Relaxed point defects in Ca2SeS (P3m1)

Each is one defect in a periodic cell, named by the atoms that it adds and removes. Nearby atoms may have rearranged, and its site needn't be the most stable one. Unless it was free, the lattice is the bulk crystal's, which may come from another functional.

Se in place of one Ca atom (Ca89S45Se46, charge -1, atomic moments summing to 0.6 μB), relaxed in r2SCAN+rVV10:
180
Lattice="12.2101 0 0 6.105 10.5742 0 0 0 34.0176" pbc="T T T"
Ca 8.13 0.02 0.018
Ca 6.098 3.529 -0.001
Ca 10.161 3.533 0.011
Ca 14.248 3.539 0.005
Ca 4.075 7.045 0.016
Ca 8.13 7.061 0.002
Ca 12.187 7.056 0.026
Se 4.066 2.357 1.821
Se 8.135 2.362 1.829
Se 12.208 2.358 1.816
Se 6.105 5.88 1.826
Se 10.164 5.882 1.829
Se 14.239 5.885 1.827
Se 8.138 9.411 1.816
Se 12.204 9.41 1.826
Se 16.277 9.409 1.821
Ca 4.064 0.006 3.591
Ca 8.135 0.006 3.596
Ca 12.207 0.006 3.588
Ca 6.099 3.53 3.594
Ca 10.172 3.533 3.595
Ca 14.24 3.532 3.592
Ca 8.136 7.059 3.592
Ca 12.203 7.056 3.597
Ca 16.275 7.056 3.594
Se 2.033 1.181 5.397
Se 6.1 1.179 5.397
Se 10.171 1.181 5.396
Se 4.067 4.704 5.398
Se 8.135 4.706 5.398
Se 12.207 4.705 5.399
Se 6.102 8.227 5.397
Se 10.171 8.23 5.398
Se 14.24 8.229 5.398
Ca 4.071 0.005 7.179
Ca 8.139 0.006 7.179
Ca 12.21 0.004 7.176
Ca 6.106 3.529 7.178
Ca 10.174 3.532 7.179
Ca 14.246 3.532 7.178
Ca 8.141 7.055 7.178
Ca 12.21 7.055 7.18
Ca 16.28 7.054 7.178
Se 4.075 2.356 8.975
Se 8.144 2.356 8.976
Se 12.214 2.356 8.975
Se 6.109 5.88 8.974
Se 10.179 5.881 8.976
Se 14.249 5.881 8.975
Se 8.144 9.406 8.975
Se 12.215 9.404 8.975
Se 16.283 9.405 8.975
Ca 0.004 0.003 10.764
Ca 4.076 0.004 10.764
Ca 8.144 0.004 10.764
Ca 2.041 3.53 10.764
Ca 6.11 3.528 10.765
Ca 10.179 3.529 10.765
Ca 4.075 7.052 10.764
Ca 8.145 7.052 10.765
Ca 12.215 7.053 10.764
Se 2.042 1.176 12.551
Se 6.111 1.176 12.552
Se 10.179 1.176 12.552
Se 4.077 4.701 12.552
Se 8.145 4.7 12.553
Se 12.215 4.701 12.551
Se 6.11 8.224 12.552
Se 10.181 8.226 12.551
Se 14.25 8.226 12.551
Ca 0.009 0.002 14.348
Ca 2.045 3.528 14.349
Ca 4.079 7.051 14.349
Ca 12.22 7.051 14.349
Ca 4.081 0.001 14.351
Ca 8.149 0.001 14.351
Ca 6.115 3.525 14.353
Ca 10.185 3.527 14.351
Ca 8.151 7.05 14.35
Se 4.08 2.351 16.074
Se 8.154 2.351 16.077
Se 12.224 2.351 16.073
Se 6.117 5.878 16.074
Se 10.188 5.878 16.076
Se 14.258 5.876 16.071
Se 8.151 9.401 16.073
Se 12.222 9.398 16.073
Se 16.295 9.4 16.072
Ca 2.048 1.173 17.829
Ca 6.116 1.172 17.823
Ca 10.196 1.172 17.824
Ca 4.081 4.701 17.825
Ca 8.155 4.703 17.826
Ca 12.23 4.7 17.822
Ca 6.121 8.229 17.83
Ca 10.186 8.23 17.827
Ca 14.262 8.224 17.82
S 0.017 0.002 19.436
S 4.082 0.002 19.433
S 2.048 3.522 19.428
S 6.119 3.523 19.42
S 10.201 3.524 19.421
S 4.08 7.053 19.423
S 8.156 7.054 19.43
S 12.229 7.051 19.416
S 14.265 10.567 19.417
Ca 8.172 2.337 21.042
Ca 12.229 2.349 21.092
Ca 4.081 2.357 21.07
Ca 6.103 5.879 21.054
Ca 10.205 5.878 21.056
Ca 14.256 5.871 21.074
Ca 8.153 9.401 21.093
Ca 12.228 9.391 21.06
Ca 16.298 9.397 21.077
S 6.156 1.18 22.627
S 8.145 4.685 22.623
S 2.053 1.172 22.684
S 10.189 1.162 22.671
S 4.079 4.706 22.657
S 12.226 4.709 22.666
S 6.11 8.223 22.685
S 10.197 8.223 22.665
S 14.254 8.222 22.668
Ca 8.145 6.952 24.249
Ca 8.153 0.003 24.31
Ca 4.171 0.087 24.286
Ca 6.117 3.52 24.306
Ca 10.153 3.544 24.282
Ca 4.064 7.032 24.307
Ca 12.212 7.044 24.32
Ca 12.218 0.023 24.381
Ca 2.06 3.488 24.365
S 8.356 9.277 25.697
S 12.112 2.46 25.837
S 8.151 2.347 25.921
S 4.156 2.384 25.855
S 6.108 5.875 25.914
S 10.172 5.883 25.926
S 14.249 5.875 25.922
S 12.243 9.4 25.912
S 16.246 9.37 25.912
Se 1.239 0.114 27.288
Ca 6.048 1.175 27.549
Ca 10.202 1.176 27.531
Ca 4.022 4.614 27.549
Ca 8.144 4.698 27.542
Ca 12.243 4.669 27.565
Ca 6.012 8.156 27.555
Ca 14.231 8.22 27.554
Ca 10.22 8.261 27.581
S 8.15 0.001 29.167
S 6.11 3.534 29.172
S 10.166 3.534 29.176
S 14.232 3.605 29.232
S 12.211 7.046 29.183
S 16.259 7.041 29.185
S 8.121 7.078 29.151
S 10.293 10.516 29.249
S 12.066 0.023 29.391
Ca 4.028 2.327 30.715
Ca 8.181 9.449 30.746
Ca 8.134 2.344 30.775
Ca 12.245 2.423 30.785
Ca 6.094 5.874 30.782
Ca 10.166 5.888 30.778
Ca 14.236 5.865 30.8
Ca 12.226 9.401 30.807
Ca 16.201 9.366 30.843
S 2.034 1.191 32.435
S 6.108 1.191 32.437
S 10.163 1.191 32.437
S 4.077 4.703 32.435
S 8.134 4.709 32.418
S 6.102 8.224 32.421
S 10.164 8.219 32.438
S 12.185 4.723 32.458
S 14.228 8.216 32.471
Ca 4.069 0.011 34.012
Ca 12.206 0.005 34.007

Ca in place of one S atom (Ca91S44Se45, charge +2), loosely relaxed in r2SCAN+rVV10:
180
Lattice="12.2101 0 0 6.105 10.5742 0 0 0 34.0176" pbc="T T T"
Ca 2.045 1.183 0.96
Se 4.186 2.415 1.819
Se 8.141 2.353 1.787
Se 12.099 2.408 1.808
Se 6.108 5.875 1.787
Se 10.174 5.876 1.785
Se 14.242 5.926 1.824
Se 8.137 9.279 1.804
Se 12.253 9.373 1.826
Se 16.234 9.375 1.828
Ca 8.136 0.019 3.642
Ca 10.119 3.558 3.648
Ca 4.082 7.039 3.641
Ca 8.141 6.99 3.647
Ca 12.193 7.04 3.642
Ca 6.163 3.558 3.652
Ca 14.247 3.624 3.685
Ca 10.261 10.528 3.685
Ca 18.233 10.528 3.684
Se 2.034 1.174 5.303
Se 6.109 1.189 5.391
Se 10.165 1.187 5.389
Se 4.086 4.697 5.391
Se 8.137 4.701 5.424
Se 12.192 4.696 5.39
Se 6.11 8.209 5.389
Se 10.164 8.212 5.389
Se 14.242 8.224 5.379
Ca 0.004 0.002 7.221
Ca 4.064 0.003 7.222
Ca 2.035 3.519 7.221
Ca 6.1 3.521 7.241
Ca 10.175 3.523 7.239
Ca 8.139 7.053 7.239
Ca 12.213 7.052 7.222
Ca 16.272 7.05 7.223
Ca 14.241 10.569 7.223
Se 4.064 2.347 8.968
Se 8.14 2.349 8.976
Se 12.217 2.349 8.967
Se 6.103 5.877 8.975
Se 10.179 5.878 8.975
Se 14.244 5.871 8.966
Se 8.142 9.409 8.966
Se 12.206 9.403 8.966
Se 16.283 9.403 8.965
Ca -0.001 -0.001 10.794
Ca 4.071 0 10.795
Ca 8.138 -0.001 10.793
Ca 6.104 3.524 10.797
Ca 10.175 3.526 10.796
Ca 14.245 3.528 10.795
Ca 16.277 7.05 10.792
Ca 8.141 7.051 10.796
Ca 12.211 7.051 10.792
Se 2.033 1.174 12.55
Se 6.101 1.173 12.552
Se 10.172 1.174 12.552
Se 4.068 4.698 12.552
Se 8.136 4.699 12.552
Se 12.207 4.698 12.551
Se 6.102 8.221 12.552
Se 10.173 8.223 12.551
Se 14.242 8.223 12.551
Ca 0 0 14.359
Ca 4.068 -0.001 14.361
Ca 8.136 -0.001 14.359
Ca 6.104 3.524 14.362
Ca 10.172 3.526 14.361
Ca 14.243 3.524 14.36
Ca 8.139 7.048 14.362
Ca 12.208 7.049 14.359
Ca 16.276 7.048 14.359
Se 8.138 2.348 16.079
Se 4.069 2.35 16.079
Se 12.208 2.351 16.078
Se 6.102 5.875 16.078
Se 10.177 5.876 16.08
Se 14.243 5.875 16.078
Se 8.139 9.399 16.078
Se 12.208 9.399 16.078
Se 16.278 9.399 16.076
Ca 2.033 1.175 17.812
Ca 6.104 1.174 17.815
Ca 10.175 1.175 17.813
Ca 4.067 4.701 17.815
Ca 8.14 4.701 17.81
Ca 12.21 4.701 17.815
Ca 6.105 8.227 17.812
Ca 10.174 8.226 17.814
Ca 14.244 8.225 17.814
S -0.001 0.001 19.432
S 4.068 0.001 19.432
S 8.14 0 19.432
S 2.033 3.523 19.433
S 6.106 3.527 19.43
S 10.173 3.526 19.431
S 8.139 7.048 19.431
S 4.07 7.052 19.432
S 12.208 7.05 19.434
Ca 4.072 2.352 21.032
Ca 8.139 2.351 21.034
Ca 12.207 2.351 21.034
Ca 6.104 5.875 21.035
Ca 10.173 5.874 21.036
Ca 14.246 5.874 21.032
Ca 8.139 9.399 21.034
Ca 12.209 9.403 21.034
Ca 16.28 9.401 21.036
S 2.035 1.176 22.666
S 6.103 1.177 22.67
S 10.174 1.177 22.671
S 4.068 4.698 22.67
S 8.138 4.699 22.674
S 12.21 4.7 22.669
S 6.105 8.225 22.67
S 10.174 8.225 22.669
S 14.243 8.224 22.669
Ca 0.003 0.003 24.252
Ca 4.067 0.002 24.253
Ca 8.138 0.002 24.251
Ca 2.034 3.523 24.255
Ca 6.102 3.525 24.257
Ca 10.177 3.526 24.256
Ca 4.071 7.049 24.251
Ca 12.207 7.049 24.253
Ca 8.141 7.053 24.256
S 4.062 2.346 25.912
S 8.139 2.349 25.909
S 12.216 2.345 25.911
S 6.103 5.876 25.909
S 10.174 5.876 25.91
S 14.244 5.869 25.903
S 8.138 9.408 25.911
S 12.203 9.403 25.903
S 16.285 9.403 25.9
Ca 2.035 1.176 27.503
Ca 6.096 1.173 27.476
Ca 10.184 1.173 27.477
Ca 4.064 4.695 27.476
Ca 8.14 4.701 27.477
Ca 12.215 4.694 27.475
Ca 6.106 8.236 27.476
Ca 10.172 8.234 27.475
Ca 14.245 8.226 27.456
S 6.088 3.515 29.14
S 10.189 3.514 29.14
S 8.138 7.069 29.139
S 12.21 7.05 29.118
S 16.277 7.051 29.119
S 14.244 10.573 29.119
S 0.015 0.009 29.188
S 4.054 0.007 29.191
S 2.032 3.509 29.19
Ca 4.089 2.363 30.746
Ca 8.139 2.359 30.682
Ca 12.19 2.361 30.748
Ca 6.112 5.871 30.681
Ca 10.167 5.872 30.682
Ca 14.245 5.913 30.681
Ca 8.138 9.379 30.749
Ca 12.243 9.382 30.681
Ca 16.251 9.384 30.683
S 6.156 1.183 32.357
S 10.121 1.184 32.36
S 4.104 4.743 32.358
S 8.138 4.7 32.352
S 12.172 4.742 32.356
S 6.084 8.173 32.358
S 10.192 8.172 32.355
S 14.244 8.224 32.405
Ca 14.239 3.933 33.875
Ca 10.524 10.365 33.879
Ca 17.969 10.373 33.892
Ca 8.137 0.01 34.012
Ca 6.154 3.552 33.971
Ca 10.122 3.554 33.972
Ca 4.077 7.045 34.012
Ca 8.138 6.991 33.972
Ca 12.198 7.044 34.007

Ca in place of one S atom (Ca91S44Se45, charge +4), loosely relaxed in r2SCAN+rVV10:
180
Lattice="12.2101 0 0 6.105 10.5742 0 0 0 34.0176" pbc="T T T"
Ca 8.139 0.021 0.007
Ca 14.23 4.119 0.006
Ca 4.089 7.038 0.007
Ca 12.187 7.038 0.005
Ca 10.674 10.264 0.009
Ca 17.82 10.282 0.013
Ca 2.051 1.191 0.729
Se 12.154 2.384 1.73
Se 8.139 9.34 1.719
Se 8.142 2.345 1.788
Se 4.138 2.391 1.755
Se 6.102 5.88 1.788
Se 10.178 5.878 1.784
Se 14.245 6.008 1.909
Se 12.323 9.335 1.906
Se 16.175 9.34 1.903
Ca 8.142 0.034 3.708
Ca 6.164 3.559 3.663
Ca 10.126 3.555 3.657
Ca 14.251 3.612 3.725
Ca 4.102 7.037 3.708
Ca 8.142 6.996 3.655
Ca 12.179 7.036 3.708
Ca 10.253 10.539 3.721
Ca 18.249 10.539 3.718
Se 2.036 1.174 5.312
Se 6.102 1.2 5.4
Se 10.181 1.198 5.396
Se 4.09 4.685 5.399
Se 8.144 4.704 5.415
Se 12.191 4.683 5.397
Se 6.129 8.22 5.395
Se 10.149 8.219 5.396
Se 14.244 8.223 5.413
Ca 0.005 0.003 7.253
Ca 4.067 0.002 7.254
Ca 2.036 3.52 7.254
Ca 6.109 3.527 7.263
Ca 10.174 3.524 7.262
Ca 8.139 7.049 7.261
Ca 12.215 7.053 7.254
Ca 16.278 7.051 7.254
Ca 14.245 10.57 7.255
Se 4.069 2.349 8.979
Se 8.143 2.349 8.986
Se 12.218 2.349 8.978
Se 6.106 5.878 8.986
Se 10.18 5.878 8.984
Se 14.248 5.872 8.98
Se 8.143 9.408 8.978
Se 12.209 9.404 8.98
Se 16.288 9.404 8.98
Ca 0.003 0.002 10.815
Ca 4.073 -0.001 10.814
Ca 8.141 0 10.812
Ca 2.036 3.527 10.814
Ca 6.108 3.527 10.815
Ca 10.179 3.527 10.813
Ca 4.071 7.05 10.812
Ca 8.143 7.051 10.813
Ca 12.212 7.051 10.811
Se 2.038 1.176 12.557
Se 6.104 1.176 12.556
Se 10.174 1.175 12.556
Se 4.07 4.699 12.557
Se 8.142 4.7 12.557
Se 12.21 4.701 12.558
Se 6.106 8.224 12.556
Se 10.175 8.224 12.558
Se 14.245 8.224 12.557
Ca -0.001 0.001 14.371
Ca 4.071 -0.001 14.373
Ca 8.138 0.001 14.371
Ca 6.105 3.525 14.372
Ca 10.174 3.525 14.373
Ca 14.244 3.526 14.373
Ca 4.07 7.048 14.371
Ca 8.139 7.049 14.372
Ca 12.21 7.05 14.373
Se 4.07 2.351 16.075
Se 8.139 2.351 16.076
Se 12.21 2.351 16.074
Se 6.105 5.875 16.076
Se 10.175 5.876 16.075
Se 14.244 5.876 16.074
Se 8.14 9.4 16.074
Se 12.21 9.399 16.075
Se 16.279 9.4 16.073
Ca 2.033 1.175 17.811
Ca 6.105 1.174 17.813
Ca 10.175 1.176 17.811
Ca 4.068 4.702 17.812
Ca 8.141 4.701 17.813
Ca 12.209 4.701 17.812
Ca 6.105 8.226 17.811
Ca 10.174 8.226 17.813
Ca 14.244 8.225 17.814
S 4.068 0.002 19.423
S 8.14 0.002 19.425
S 12.208 0.001 19.424
S 6.103 3.526 19.423
S 10.174 3.525 19.425
S 14.243 3.525 19.423
S 12.208 7.05 19.426
S 8.139 7.051 19.425
S 16.28 7.051 19.425
Ca 12.209 2.35 21.02
Ca 4.068 2.351 21.02
Ca 8.138 2.352 21.021
Ca 6.103 5.875 21.021
Ca 10.172 5.874 21.022
Ca 14.244 5.873 21.019
Ca 8.138 9.402 21.02
Ca 12.207 9.402 21.019
Ca 16.28 9.402 21.021
S 2.032 1.175 22.665
S 6.099 1.175 22.664
S 10.175 1.175 22.665
S 4.065 4.698 22.665
S 8.136 4.7 22.666
S 12.21 4.698 22.665
S 6.103 8.227 22.665
S 10.171 8.228 22.663
S 14.242 8.224 22.661
Ca 0.002 0.003 24.232
Ca 4.063 0.003 24.231
Ca 2.033 3.52 24.232
Ca 6.098 3.523 24.226
Ca 10.175 3.525 24.225
Ca 8.138 7.054 24.225
Ca 12.209 7.052 24.22
Ca 16.275 7.051 24.221
Ca 14.241 10.572 24.22
S 4.063 2.347 25.917
S 8.136 2.336 25.89
S 12.208 2.348 25.917
S 6.09 5.88 25.891
S 10.182 5.88 25.89
S 14.24 5.871 25.903
S 8.137 9.401 25.917
S 12.203 9.4 25.904
S 16.278 9.4 25.902
Ca 6.109 1.167 27.434
Ca 10.166 1.165 27.435
Ca 4.063 4.709 27.435
Ca 8.138 4.699 27.389
Ca 12.21 4.709 27.435
Ca 6.091 8.225 27.434
Ca 10.182 8.223 27.435
Ca 14.242 8.224 27.442
Ca 2.031 1.174 27.468
S 8.134 0.002 29.134
S 6.139 3.544 29.095
S 10.132 3.542 29.095
S 4.069 7.045 29.135
S 8.133 7.004 29.095
S 12.202 7.045 29.134
S 0.024 0.015 29.214
S 4.037 0.014 29.216
S 2.029 3.489 29.216
Ca 4.21 2.432 30.594
Ca 12.063 2.431 30.594
Ca 8.137 9.233 30.593
Ca 8.136 2.351 30.674
Ca 6.103 5.869 30.673
Ca 10.167 5.87 30.667
Ca 14.241 5.908 30.674
Ca 12.237 9.381 30.675
Ca 16.248 9.382 30.675
S 8.134 4.695 32.339
S 6.093 1.184 32.377
S 10.176 1.184 32.373
S 4.072 4.686 32.376
S 12.189 4.693 32.37
S 6.112 8.216 32.369
S 10.159 8.209 32.368
S 14.241 8.221 32.437
Ca 6.165 3.56 33.976
Ca 10.105 3.559 33.973
Ca 8.134 6.97 33.972

Ca in place of one S atom (Ca91S44Se45, charge +3, atomic moments summing to 0.2 μB), loosely relaxed in r2SCAN+rVV10:
180
Lattice="12.2101 0 0 6.105 10.5742 0 0 0 34.0176" pbc="T T T"
Ca 8.139 0.015 0
Ca 4.082 7.043 -0.001
Ca 12.194 7.042 -0.003
Ca 2.043 1.183 1.039
Se 8.141 2.348 1.785
Se 4.195 2.421 1.787
Se 12.089 2.414 1.774
Se 6.103 5.877 1.785
Se 10.177 5.877 1.782
Se 14.244 5.949 1.846
Se 8.135 9.267 1.771
Se 12.274 9.363 1.846
Se 16.215 9.363 1.847
Ca 8.14 0.023 3.672
Ca 6.168 3.562 3.665
Ca 10.116 3.561 3.661
Ca 14.247 3.64 3.716
Ca 4.088 7.041 3.671
Ca 8.141 6.984 3.66
Ca 12.189 7.039 3.67
Ca 10.276 10.521 3.716
Ca 18.217 10.519 3.714
Se 2.033 1.174 5.266
Se 6.109 1.195 5.394
Se 10.167 1.195 5.394
Se 4.089 4.694 5.394
Se 8.139 4.701 5.424
Se 12.188 4.693 5.393
Se 6.118 8.208 5.393
Se 10.158 8.21 5.393
Se 14.242 8.223 5.389
Ca 0.003 0.002 7.242
Ca 4.064 0.004 7.242
Ca 2.034 3.518 7.242
Ca 12.214 7.053 7.244
Ca 16.273 7.051 7.245
Ca 14.242 10.568 7.245
Ca 6.104 3.524 7.261
Ca 10.172 3.525 7.26
Ca 8.139 7.048 7.26
Se 4.064 2.348 8.969
Se 8.141 2.348 8.982
Se 12.218 2.348 8.967
Se 6.103 5.878 8.981
Se 10.18 5.878 8.98
Se 14.245 5.87 8.97
Se 8.142 9.41 8.967
Se 12.205 9.404 8.97
Se 16.286 9.405 8.97
Ca 0 0.001 10.81
Ca 4.071 0 10.81
Ca 6.105 3.526 10.812
Ca 10.176 3.527 10.812
Ca 14.245 3.527 10.81
Ca 8.142 7.05 10.812
Ca 12.211 7.051 10.807
Ca 16.278 7.051 10.808
Ca 14.244 10.573 10.808
Se 2.034 1.174 12.554
Se 6.101 1.174 12.556
Se 10.172 1.174 12.555
Se 4.067 4.698 12.555
Se 8.137 4.698 12.557
Se 12.209 4.699 12.556
Se 6.103 8.223 12.555
Se 10.173 8.224 12.556
Se 14.241 8.223 12.555
Ca 4.069 0 14.368
Ca 8.137 -0.001 14.365
Ca 12.209 0 14.366
Ca 6.103 3.524 14.368
Ca 10.173 3.526 14.367
Ca 14.244 3.524 14.368
Ca 8.139 7.048 14.367
Ca 12.208 7.049 14.366
Ca 16.278 7.048 14.366
Se 8.139 2.35 16.08
Se 4.069 2.351 16.08
Se 12.208 2.351 16.079
Se 6.104 5.875 16.08
Se 10.175 5.875 16.081
Se 14.243 5.876 16.08
Se 8.139 9.398 16.079
Se 12.21 9.398 16.08
Se 16.278 9.399 16.078
Ca 2.033 1.175 17.806
Ca 6.104 1.174 17.809
Ca 10.175 1.175 17.809
Ca 4.068 4.701 17.809
Ca 8.141 4.701 17.81
Ca 12.21 4.701 17.81
Ca 6.104 8.226 17.808
Ca 10.175 8.225 17.81
Ca 14.244 8.225 17.812
S 0 0.001 19.43
S 4.067 0.002 19.43
S 8.139 0.002 19.431
S 2.034 3.523 19.43
S 6.104 3.525 19.429
S 10.174 3.524 19.43
S 4.071 7.05 19.431
S 12.208 7.049 19.432
S 8.138 7.05 19.431
Ca 4.07 2.351 21.02
Ca 8.139 2.353 21.022
Ca 12.209 2.35 21.021
Ca 6.106 5.874 21.022
Ca 10.172 5.874 21.022
Ca 14.245 5.874 21.018
Ca 8.139 9.4 21.021
Ca 12.208 9.402 21.018
Ca 16.281 9.401 21.019
S 2.034 1.176 22.664
S 6.102 1.174 22.666
S 10.175 1.174 22.667
S 4.067 4.699 22.667
S 8.139 4.7 22.671
S 12.211 4.7 22.666
S 6.103 8.226 22.667
S 10.175 8.227 22.666
S 14.244 8.225 22.665
Ca 0.005 0.004 24.235
Ca 4.065 0.004 24.235
Ca 8.138 0.001 24.23
Ca 2.034 3.52 24.235
Ca 6.1 3.523 24.232
Ca 10.179 3.524 24.232
Ca 16.279 7.05 24.23
Ca 8.14 7.055 24.232
Ca 12.21 7.051 24.229
S 4.063 2.347 25.915
S 8.139 2.345 25.897
S 12.214 2.347 25.915
S 6.099 5.878 25.897
S 10.179 5.878 25.898
S 14.243 5.868 25.904
S 8.139 9.405 25.914
S 12.202 9.402 25.903
S 16.284 9.403 25.901
Ca 6.106 1.17 27.448
Ca 10.174 1.169 27.447
Ca 4.065 4.705 27.448
Ca 8.14 4.701 27.428
Ca 12.214 4.704 27.448
Ca 6.099 8.229 27.447
Ca 10.179 8.228 27.448
Ca 14.245 8.226 27.443
Ca 2.034 1.175 27.479
S 8.139 0.001 29.126
S 6.113 3.53 29.116
S 10.163 3.529 29.116
S 4.069 7.049 29.126
S 8.137 7.038 29.116
S 12.207 7.049 29.126
S 0.024 0.015 29.206
S 4.042 0.015 29.209
S 2.033 3.494 29.21
Ca 4.164 2.406 30.661
Ca 8.139 2.354 30.672
Ca 12.113 2.405 30.661
Ca 6.107 5.873 30.671
Ca 10.17 5.873 30.67
Ca 14.245 5.911 30.676
Ca 8.138 9.291 30.661
Ca 12.24 9.383 30.676
Ca 16.251 9.384 30.678
S 8.137 4.699 32.335
S 6.124 1.187 32.363
S 10.152 1.187 32.364
S 4.09 4.713 32.364
S 12.184 4.713 32.362
S 6.103 8.199 32.362
S 10.173 8.196 32.361
S 14.243 8.224 32.414
Ca 14.239 3.983 33.945
Ca 10.567 10.341 33.947
Ca 6.168 3.562 33.972
Ca 10.106 3.562 33.972
Ca 8.137 6.972 33.972
Ca 17.921 10.346 33.958

Ca in place of one S atom (Ca91S44Se45, charge +1, atomic moments summing to 0.3 μB), loosely relaxed in r2SCAN+rVV10:
180
Lattice="12.2101 0 0 6.105 10.5742 0 0 0 34.0176" pbc="T T T"
Ca 8.139 0.011 0
Ca 4.077 7.044 -0.001
Ca 12.207 7.048 -0.003
Ca 2.028 1.17 0.639
Se 4.123 2.381 1.778
Se 8.143 2.355 1.791
Se 12.157 2.375 1.828
Se 6.111 5.876 1.791
Se 10.175 5.875 1.79
Se 8.136 9.342 1.837
Se 16.232 9.371 1.839
Se 14.241 5.94 1.856
Se 12.262 9.364 1.854
Ca 8.139 0.016 3.639
Ca 6.141 3.545 3.623
Ca 10.139 3.545 3.628
Ca 14.239 3.567 3.648
Ca 4.084 7.04 3.64
Ca 8.14 7.007 3.63
Ca 12.19 7.038 3.647
Ca 10.21 10.546 3.649
Ca 18.269 10.546 3.658
Se 2.034 1.174 5.35
Se 6.098 1.183 5.383
Se 10.17 1.182 5.389
Se 4.075 4.688 5.382
Se 8.136 4.696 5.407
Se 12.198 4.691 5.39
Se 6.109 8.215 5.391
Se 10.163 8.217 5.392
Se 14.243 8.223 5.394
Ca 0.004 0.002 7.207
Ca 4.063 0.001 7.205
Ca 2.033 3.517 7.204
Ca 6.099 3.521 7.214
Ca 10.174 3.522 7.216
Ca 8.138 7.049 7.217
Ca 12.21 7.049 7.21
Ca 16.275 7.046 7.208
Ca 14.241 10.571 7.208
Se 4.066 2.348 8.964
Se 8.139 2.35 8.967
Se 12.213 2.349 8.965
Se 6.104 5.874 8.967
Se 10.175 5.874 8.969
Se 14.244 5.87 8.963
Se 8.14 9.402 8.965
Se 12.206 9.401 8.963
Se 16.282 9.401 8.962
Ca -0.002 -0.001 10.778
Ca 6.103 3.524 10.78
Ca 10.174 3.524 10.78
Ca 14.243 3.525 10.778
Ca 8.139 7.049 10.78
Ca 12.209 7.049 10.776
Ca 16.277 7.048 10.776
Ca 10.174 10.573 10.778
Ca 14.243 10.573 10.776
Se 2.033 1.174 12.545
Se 6.101 1.173 12.545
Se 10.171 1.173 12.545
Se 4.067 4.697 12.545
Se 8.137 4.698 12.546
Se 12.207 4.699 12.545
Se 6.101 8.222 12.545
Se 10.173 8.222 12.545
Se 14.241 8.222 12.544
Ca 8.137 -0.001 14.35
Ca 16.277 7.048 14.35
Ca 12.208 0 14.35
Ca 6.102 3.524 14.352
Ca 10.174 3.525 14.351
Ca 14.242 3.526 14.351
Ca 8.139 7.05 14.351
Ca 12.208 7.049 14.35
Ca 10.173 10.573 14.351
Se 4.067 2.35 16.076
Se 8.138 2.35 16.075
Se 12.209 2.35 16.076
Se 6.103 5.875 16.075
Se 10.174 5.875 16.075
Se 14.242 5.876 16.075
Se 8.139 9.4 16.076
Se 12.209 9.399 16.075
Se 16.277 9.399 16.075
Ca 2.033 1.175 17.816
Ca 6.104 1.174 17.816
Ca 10.174 1.176 17.815
Ca 4.068 4.702 17.816
Ca 8.14 4.701 17.815
Ca 12.21 4.701 17.817
Ca 6.104 8.226 17.816
Ca 10.175 8.226 17.817
Ca 14.243 8.225 17.817
S 4.069 0.001 19.436
S 8.139 0.001 19.437
S 12.208 0.001 19.436
S 6.104 3.526 19.435
S 10.173 3.526 19.435
S 14.244 3.526 19.436
S 8.139 7.049 19.435
S 12.209 7.051 19.438
S 16.279 7.051 19.437
Ca 4.07 2.352 21.047
Ca 8.138 2.352 21.048
Ca 12.208 2.351 21.047
Ca 6.104 5.875 21.048
Ca 10.173 5.875 21.049
Ca 14.245 5.875 21.048
Ca 8.138 9.4 21.046
Ca 12.209 9.402 21.048
Ca 16.279 9.401 21.05
S 2.034 1.176 22.672
S 6.104 1.177 22.677
S 10.175 1.178 22.676
S 4.069 4.7 22.676
S 8.139 4.701 22.677
S 12.209 4.7 22.676
S 6.106 8.226 22.675
S 10.173 8.227 22.675
S 14.243 8.226 22.676
Ca 0.002 0.003 24.273
Ca 4.066 0.004 24.273
Ca 8.14 0.004 24.273
Ca 2.034 3.522 24.273
Ca 6.105 3.527 24.276
Ca 10.175 3.527 24.275
Ca 12.206 7.05 24.272
Ca 4.073 7.051 24.272
Ca 8.14 7.051 24.276
S 4.064 2.349 25.913
S 12.215 2.348 25.912
S 8.141 2.352 25.91
S 6.106 5.878 25.91
S 10.174 5.876 25.909
S 14.245 5.869 25.9
S 8.139 9.408 25.912
S 12.203 9.405 25.901
S 16.288 9.406 25.904
Ca 2.033 1.176 27.524
Ca 6.098 1.174 27.495
Ca 10.188 1.176 27.503
Ca 4.064 4.697 27.494
Ca 8.143 4.704 27.501
Ca 12.215 4.694 27.496
Ca 6.11 8.237 27.503
Ca 10.17 8.234 27.498
Ca 14.246 8.226 27.468
S 8.139 0 29.113
S 6.089 3.517 29.139
S 10.194 3.514 29.143
S 8.139 7.074 29.145
S 12.215 7.054 29.108
S 16.277 7.052 29.113
S 0.015 0.01 29.192
S 4.061 0.006 29.183
S 2.034 3.518 29.182
Ca 8.14 2.363 30.701
Ca 6.114 5.869 30.7
Ca 10.167 5.871 30.696
Ca 14.245 5.919 30.697
Ca 12.247 9.379 30.694
Ca 16.247 9.382 30.692
Ca 4.08 2.359 30.765
Ca 12.211 2.363 30.805
Ca 8.149 9.398 30.81
S 12.172 4.784 32.35
S 10.231 8.149 32.349
S 6.157 1.178 32.358
S 10.096 1.173 32.355
S 4.097 4.747 32.359
S 8.143 4.704 32.368
S 6.058 8.155 32.353
S 14.249 8.229 32.412
Ca 14.218 3.984 33.905
Ca 10.557 10.32 33.899
Ca 17.945 10.357 33.882
Ca 6.143 3.548 33.971
Ca 10.165 3.533 33.97
Ca 8.142 7.044 33.971
